Relaxed structures from a DFT study of the gas-phase ligand exchange SiF4 + AlH3 → SiHF3 + AlH2F

They can include metastable forms and fragments. Learned potentials proposed many of the starting structures.

A free molecule (3 F, 1 H and 1 Si atoms, singlet), relaxed in ωB97X-D3(BJ):
5
pbc="F F F"
F -1.175 -0.835 0.608
Si 0.029 -0.026 -0.015
H 1.04 -0.937 -0.55
F 0.645 0.891 1.113
F -0.539 0.907 -1.156

The products' complex (1 Al, 4 F, 3 H and 1 Si atoms, singlet), relaxed in ωB97X-D3(BJ):
9
pbc="F F F"
F 0.195 0.706 0.641
Si 0.894 -0.775 0.779
F -0.598 -0.629 -1.313
F 1.814 -0.568 2.046
F -0.227 -1.796 1.18
Al -1.055 0.966 -0.951
H 1.721 -1.116 -0.365
H -0.289 2.077 -1.767
H -2.455 1.136 -0.25
